Relaxed structures: amorphous Hf88Al7Si5 oxide

A learned potential made each cell by melting and quenching, and DFT then relaxed it at 0 K.

A cell of the glass, with its volume free (Al2Hf30O67Si2), relaxed in r2SCAN+rVV10:
101
Lattice="10.7136 0 0 0 10.7136 0 0 0 10.7136" pbc="T T T"
O 10.628 3.038 0.04
Hf 6.133 4.128 0.003
O 7.99 2.547 0.05
O 6.122 9.985 0.262
Hf 0.877 9.508 0.447
Hf 4.863 8.058 0.496
O 8.559 0.222 0.648
Hf 1.782 2.617 0.581
Hf 4.438 0.407 0.877
O 0.7 0.789 0.97
Al 2.394 5.71 1.062
O 7.419 5.211 1.266
O 3.016 4.059 1.452
Hf 8.05 9.176 1.528
Hf 9.55 1.85 1.574
O 3.351 7.12 1.573
O 10.036 9.125 1.633
O 6.426 7.694 1.769
O 2.948 1.464 1.854
O 5.697 3.649 1.971
O 0.949 5.778 2.107
O 4.498 9.431 2.087
O 9.32 3.867 2.18
Si 7.376 6.47 2.244
O 1.622 9.192 2.337
O 8.762 7.262 2.396
O 5.148 1.179 2.63
O 0.884 2.737 2.587
O 7.85 1.821 2.768
Hf 0.124 7.61 2.864
Hf 4.078 3.043 3.021
Hf 1.554 0.707 3.147
Hf 7.497 3.75 3.072
O 10.241 0.679 3.241
Hf 3.314 8.381 3.318
Hf 0.055 4.46 3.441
O 7.726 9.97 3.482
O 6.882 5.781 3.656
Hf 6.472 0.739 4.013
O 10.26 6.237 4.297
O 10.13 8.811 4.333
O 2.695 10.124 4.319
O 2.803 1.879 4.431
O 3.802 4.38 4.415
O 1.814 7.448 4.351
O 6.129 2.836 4.503
O 9.12 3.675 4.649
O 4.371 7.217 4.586
Hf 9.301 10.592 4.815
O 1.149 3.962 5.272
Hf 6.128 6.503 5.463
O 5.344 0.163 5.596
O 7.898 1.176 5.557
O 10.687 1.147 5.742
Al 2.908 3.819 5.806
O 6.599 8.383 5.81
Hf 3.41 0.475 5.878
Hf 9.881 7.594 5.92
O 8.271 6.443 5.987
Hf 2.801 7.077 6.134
Hf 10.351 3.043 6.152
Hf 6.927 2.81 6.413
O 6.477 4.792 6.641
O 3.555 9.027 6.629
O 9.725 9.654 6.642
O 3.688 2.478 6.767
O 0.763 6.904 6.802
O 2.955 5.18 7
O 4.794 6.874 7.068
O 8.647 3.516 7.227
O 1.987 0.228 7.321
Hf 5.584 8.918 7.392
Hf 10.685 0.373 7.763
Hf 8.152 5.605 7.819
O 0.241 2.464 7.994
O 6.404 1.92 8.099
O 4.502 0.017 8.24
O 9.378 7.54 8.213
O 6.928 7.199 8.372
O 2.463 7.472 8.351
O 7.324 9.685 8.468
Hf 4.389 2.088 8.635
O 10.063 5.068 8.643
Hf 2.824 9.522 8.612
O 9.038 1.101 8.817
Hf 4.008 5.972 8.798
Si 8.047 8.265 8.92
Hf 0.664 6.593 8.951
O 4.706 4.043 9.127
O 0.769 9.802 9.137
O 4.611 8.229 9.2
Hf 9.311 3.158 9.27
O 7.557 4.503 9.359
Hf 7.264 0.728 9.852
O 2.938 1.689 9.962
O 2.222 5.486 9.976
O 5.526 1.825 10.496
O 8.267 8.232 10.476
O 5.121 6.04 10.567
O 0.655 7.553 10.655
O 3.053 9.7 10.685

A cell of the glass, with its volume free (Al2Hf30O67Si2), relaxed in r2SCAN+rVV10:
101
Lattice="10.7538 0 0 0 10.7538 0 0 0 10.7538" pbc="T T T"
Hf 2.635 2.802 0.028
O 8.218 4.907 0.316
Hf 7.776 1.311 0.354
Si 5.342 3.489 0.396
O 6.098 0.162 0.537
O 0.853 3.045 0.566
O 0.941 8.246 0.737
O 4.038 9.254 0.789
O 3.027 1.051 1.009
Hf 10.114 4.271 1.004
O 3.97 3.983 1.138
O 10.037 6.371 1.136
O 8.882 8.622 1.194
Hf 7.991 6.809 1.269
O 6.425 2.913 1.437
O 1.73 5.764 1.422
O 9.125 2.444 1.501
O 4.592 6.68 1.635
O 10.346 10.508 1.885
Hf 1.622 0.251 2.244
Hf 5.34 9.807 2.168
O 6.846 8.504 2.42
O 7.857 0.566 2.545
Hf 0.793 7.276 2.485
Al 9.656 1.189 2.708
Hf 3.4 5.481 2.747
O 5.069 0.787 3.045
O 7.563 6.09 3.049
O 1.588 9.114 3.005
O 0.528 1.833 3.086
O 10.345 4.605 3.091
Hf 8.752 9.271 3.182
Hf 6.647 2.124 3.403
O 9.859 7.509 3.604
O 2.493 3.934 3.69
O 4.566 8.693 3.717
O 2.325 6.877 3.841
O 2.678 0.278 3.977
Hf 6.086 7.327 4.108
O 4.97 5.611 4.192
O 9.539 0.141 4.295
O 7.611 3.627 4.31
O 5.075 2.916 4.416
Hf 0.794 3.418 4.409
Hf 9.039 5.588 4.473
O 7.762 8.523 4.728
Hf 2.738 8.838 4.718
Hf 4.217 1.041 4.969
O 6.373 0.793 5.164
Hf 5.998 4.367 5.5
O 9.995 4.197 5.587
O 7.373 5.971 5.629
O 0.812 1.797 5.72
O 0.991 9.387 5.705
O 3.981 10.04 6.006
Hf 10.366 0.153 6.111
O 5.702 7.715 6.063
O 9.928 6.661 6.293
O 3.582 2.093 6.64
O 1.581 4.258 6.565
O 2.808 7.636 6.631
Hf 7.815 7.911 6.721
O 9.478 9.211 6.9
Hf 6.891 0.741 7.035
O 6.407 2.843 6.991
O 4.637 4.661 7.019
O 8.839 1.261 7.093
Hf 0.431 8.038 7.115
O 6.754 9.539 7.328
Hf 1.717 2.422 7.438
Hf 10.516 4.894 7.498
Hf 4.723 8.778 7.476
O 0.839 0.312 7.83
Hf 3.178 5.864 7.822
O 8.554 4.344 7.92
O 1.125 6.322 8.071
Al 8.919 2.629 8.231
Hf 4.77 2.879 8.171
O 10.662 2.909 8.229
O 5.29 0.813 8.291
O 4.785 6.92 8.412
O 8.053 6.938 8.412
O 2.908 3.806 8.849
O 2.948 9.654 8.865
O 0.079 8.335 9.122
Si 1.767 10.722 9.09
O 2.645 1.387 9.165
Hf 7.416 5.323 9.315
O 5.319 9.119 9.422
O 7.724 2.44 9.492
O 5.645 4.395 9.802
O 10.576 5.034 9.777
O 2.916 6.475 9.855
Hf 4.458 0.055 10.095
O 8.846 0.064 10.09
O 4.769 2.235 10.246
Hf 0.949 6.639 10.239
Hf 4.638 7.454 10.511
O 1.029 10.722 10.512
O 6.595 6.85 10.601
Hf 10.177 9.508 10.693

A cell of the glass, with its volume free (Al4Hf29O66Si), relaxed in r2SCAN+rVV10:
100
Lattice="10.7973 0 0 0 10.7973 0 0 0 10.7973" pbc="T T T"
O 2.503 6.812 0.015
Hf 1.75 4.796 0.176
O 4.232 8.87 0.431
Hf 4.919 2.951 0.487
O 8.411 4.071 0.51
Hf 0.687 1.262 0.619
Hf 9.372 5.952 0.589
O 9.525 1.868 0.714
O 5.187 6.527 0.699
O 10.084 10.305 0.785
O 1.888 10.43 0.799
Si 3.792 7.367 0.9
O 7.56 6.877 0.987
Al 0.463 8.95 0.973
O 7.029 10.714 0.996
Hf 3.79 10.637 1.193
O 0.061 4.659 1.356
Al 8.627 0.211 1.638
O 10.171 7.554 1.6
O 3.615 1.872 1.717
O 5.928 3.941 1.808
O 2.851 4.634 1.811
Hf 9.582 3.307 2.231
Hf 6.516 5.733 2.308
O 3.218 7.445 2.387
O 0.703 2.31 2.47
O 8.584 5.214 2.641
O 0.934 9.014 2.667
O 8.434 1.581 2.85
Hf 2.689 3.189 3.055
O 8.903 9.839 3.111
O 3.762 10.032 3.147
Hf 10.012 8.131 3.576
O 5.554 6.997 3.692
O 5.427 1.378 3.777
Hf 2.443 8.551 3.843
O 4.278 3.932 4.185
O 9.642 3.411 4.407
O 1.497 4.122 4.426
O 6.765 4.771 4.372
O 10.571 6.242 4.439
O 8.205 7.357 4.361
Hf 8.73 0.539 4.511
O 2.43 1.665 4.555
Hf 8.794 5.293 4.705
Hf 3.972 0.446 4.812
Hf 5.961 2.9 4.904
O 2.816 6.856 4.932
O 10.588 0.611 5.028
Hf 6.516 8.242 4.999
O 0.519 8.695 5.036
Hf 4.559 5.686 5.184
Hf 0.62 2.477 5.271
O 2.816 9.707 5.549
O 7.686 9.914 5.54
O 7.491 1.701 5.661
Hf 1.319 5.665 5.726
O 5.288 9.793 5.834
Al 6.532 0.288 6.337
O 5.008 1.575 6.28
O 5.479 7.22 6.322
O 3.123 5.032 6.478
Hf 0.92 10.078 6.483
O 5.568 4.311 6.627
O 8.357 5.649 6.66
O 0.365 3.898 6.795
O 1.207 1.355 6.928
O 0.351 6.486 7.345
Hf 4.086 8.755 7.497
O 10.063 9.745 7.465
Al 6.97 4.914 7.552
O 1.954 8.777 7.721
O 6.414 0.392 8.046
O 8.105 3.741 8.15
O 3.692 10.608 8.077
O 3.298 2.835 8.182
Hf 9.822 5.135 8.238
Hf 3.956 4.901 8.349
O 3.515 6.95 8.345
Hf 4.67 1.423 8.389
Hf 1.219 2.646 8.509
O 5.932 5.675 8.761
O 1.929 4.899 8.875
Hf 1.516 7.19 8.923
O 5.636 8.665 8.944
O 10.255 3.419 9.237
O 0.405 0.854 9.411
O 8.448 6.163 9.425
Hf 9.84 10.009 9.362
O 8.401 0.658 9.519
O 6.242 2.632 9.773
Hf 8.335 2.69 9.848
O 8.072 8.855 9.78
Hf 6.705 7.146 9.931
Hf 6.698 10.331 9.882
O 0.07 5.979 9.968
O 0.468 8.625 10.019
O 3.95 4.303 10.305
O 4.748 0.76 10.407
O 1.721 2.759 10.556

A cell of the glass, with its volume free (Al2Hf30O67Si2), relaxed in r2SCAN+rVV10:
101
Lattice="10.6525 0 0 0 10.6525 0 0 0 10.6525" pbc="T T T"
O 3.406 7.662 0.15
Hf 1.748 1.286 0.329
O 6.39 7.827 0.263
O 0.045 8.41 0.328
O 8.978 2.159 0.363
Hf 7.947 6.549 0.406
Hf 1.51 7.014 0.449
O 9.001 4.796 0.68
O 2.501 10.027 0.715
O 6.428 5.112 0.898
O 0.09 0.317 0.997
O 6.622 10.45 0.971
Hf 7.46 3.403 1.064
Hf 4.36 5.03 1.094
O 0.647 3.025 1.165
O 2.327 5.383 1.3
Hf 4.888 8.715 1.322
O 5.676 2.419 1.432
O 4.446 0.091 2.003
O 8.946 7.479 2.025
O 4.844 6.666 2.079
Hf 10.186 9.188 2.111
O 2.53 1.619 2.188
Hf 9.913 1.755 2.336
O 1.458 8.299 2.349
O 3.855 3.803 2.536
Si 7.062 10.256 2.537
O 8.668 10.532 2.598
O 8.231 2.804 2.807
O 6.533 8.75 2.886
Hf 2.595 10.118 2.891
Hf 1.745 4.301 3.001
Hf 4.517 1.915 3.061
O 3.934 8.579 3.144
O 0.383 5.843 3.189
O 0.53 0.318 3.517
O 6.353 0.629 3.568
O 0.276 2.931 3.681
O 7.224 6.017 3.666
Hf 5.49 7.188 3.912
Hf 9.212 6.55 4.001
O 10.287 8.444 4.029
O 2.817 5.749 4.076
Hf 1.683 7.347 4.23
O 3.208 0.823 4.445
O 5.704 2.75 4.563
Hf 1.309 1.777 4.948
O 2.525 3.451 4.866
Hf 6.886 4.378 4.945
O 5.133 5.389 4.915
O 2.354 9.112 4.911
O 9.005 4.732 4.957
Hf 6.735 1.092 5.501
Al 3.544 4.841 5.565
O 8.525 7.594 5.614
O 8.372 10.594 5.574
O 0.534 6.819 5.748
O 5.037 7.986 5.69
Hf 9.853 9.372 5.769
O 0.894 0.021 6.249
Hf 3.287 10.41 6.208
O 5.163 0.322 6.326
O 7.705 2.713 6.282
O 0.188 2.471 6.505
O 3.017 6.471 6.531
Hf 9.38 3.8 6.709
O 7.109 5.21 6.806
Si 4.267 7.452 6.992
O 4.392 3.973 7.087
O 2.606 1.519 7.17
O 10.004 8.402 7.545
O 9.808 5.594 7.586
Hf 1.036 6.344 7.64
Hf 8.202 6.978 7.591
O 3.585 8.864 7.586
O 1.756 4.511 7.683
O 6.946 8.514 7.73
Al 0.809 1.162 7.764
O 9.816 0.56 8.168
O 5.007 6.629 8.16
Hf 3.026 3.2 8.382
Hf 5.822 4.835 8.471
O 9.194 3.262 8.673
O 6.561 0.54 8.892
O 1.554 7.801 9.041
O 1.414 10.522 9.067
Hf 8.332 1.467 9.211
O 7.416 5.748 9.193
O 1.11 2.435 9.267
Hf 10.234 9.376 9.275
Hf 2.951 9.235 9.533
Hf 6.928 9.218 9.512
O 8.671 7.798 9.572
O 6.649 2.834 9.771
O 4.187 4.382 9.751
O 3.561 1.694 9.902
O 0.626 5.633 9.887
O 4.856 9.745 10.015
O 8.616 10.241 10.068
Hf 10.414 3.887 10.178
Hf 5.386 1.155 10.501

A cell of the glass, with its volume free (Al2Hf30O65Si), relaxed in r2SCAN+rVV10:
98
Lattice="10.7381 0 0 0 10.7381 0 0 0 10.7381" pbc="T T T"
O 7.015 3.435 0.001
O 4.793 4.543 0.073
O 4.938 1.689 0.214
Hf 0.763 1.886 0.287
Hf 0.074 5.24 0.282
O 1.941 8.345 0.437
Hf 7.02 1.494 0.739
Hf 6.431 5.363 0.703
Hf 10.688 8.522 0.675
O 8.503 0.123 0.952
O 2.549 2.835 1.04
O 10.062 6.722 1.295
Hf 3.26 4.788 1.402
O 0.029 3.632 1.459
O 2.936 0.075 1.828
O 0.195 1.229 2.064
Hf 4.007 1.785 2.11
O 5.01 5.913 2.09
O 8.306 2.285 2.305
O 5.925 1.038 2.353
O 7.324 4.88 2.484
O 1.898 5.701 2.45
O 10.163 9.153 2.558
Hf 9.267 0.254 2.819
O 4 3.661 3.106
Si 7.905 3.543 3.236
Hf 0.234 2.836 3.406
O 1.901 8.415 3.451
O 7.738 10.116 3.648
O 4.576 9.481 3.712
O 1.93 1.706 3.798
Al 2.222 6.719 3.763
Hf 2.596 10.339 3.907
O 9.27 4.033 4.018
Hf 5.619 5.312 4.011
Hf 6.028 0.14 4.209
O 4.19 1.22 4.215
O 6.614 3.201 4.154
Hf 10.647 8.349 4.385
O 9.84 1.472 4.477
O 6.295 7.236 4.487
O 3.774 6.414 4.563
O 1.338 4.033 4.65
O 9.069 6.999 4.663
O 0.723 10.201 4.773
Hf 3.088 2.927 4.994
O 0.956 6.64 5.048
Hf 4.647 8.149 5.251
O 7.114 5.153 5.512
O 4.749 4.171 5.653
Hf 9.07 5.243 5.713
O 9.333 9.27 5.745
O 6.795 1.211 5.792
O 3.118 9.454 5.779
O 6.229 9.49 5.849
Hf 7.722 8.035 5.902
Al 1.341 5.312 6.208
Hf 10.289 0.396 6.275
Hf 6.518 3.225 6.331
O 2.923 1.524 6.605
O 2.541 4.076 6.699
O 8.41 3.475 6.949
O 10.59 4.855 7.03
O 5.078 7.208 7.032
O 8.584 6.672 7.193
O 0.209 2.162 7.293
O 2.234 6.35 7.439
Hf 4.166 5.344 7.519
O 0.853 10.273 7.457
Hf 2.823 10.39 7.486
Hf 6.652 0.125 7.563
O 8.779 0.31 7.673
O 5.717 1.947 7.819
O 5.956 4.487 8.035
Hf 2.086 2.625 8.149
O 7.264 8.653 8.093
O 4.875 10.022 8.069
Hf 9.76 3.43 8.419
O 3.593 3.742 8.828
O 2.778 8.929 8.877
Hf 5.4 8.162 8.978
Hf 8.691 7.059 9.131
O 4.148 6.562 9.251
Hf 2.133 7.078 9.309
O 2.464 0.992 9.406
Hf 5.348 3.066 9.455
O 0.832 3.518 9.526
O 0.1 7.069 9.546
O 7.139 0.594 9.613
Hf 9.149 0.028 9.677
O 9.218 5.059 9.664
O 9.651 1.999 9.95
O 6.888 6.819 10.095
O 9.124 8.783 10.102
O 2.041 5.542 10.641
O 0.333 10.552 10.617
O 4.802 9.12 10.651
Hf 3.066 9.947 10.695
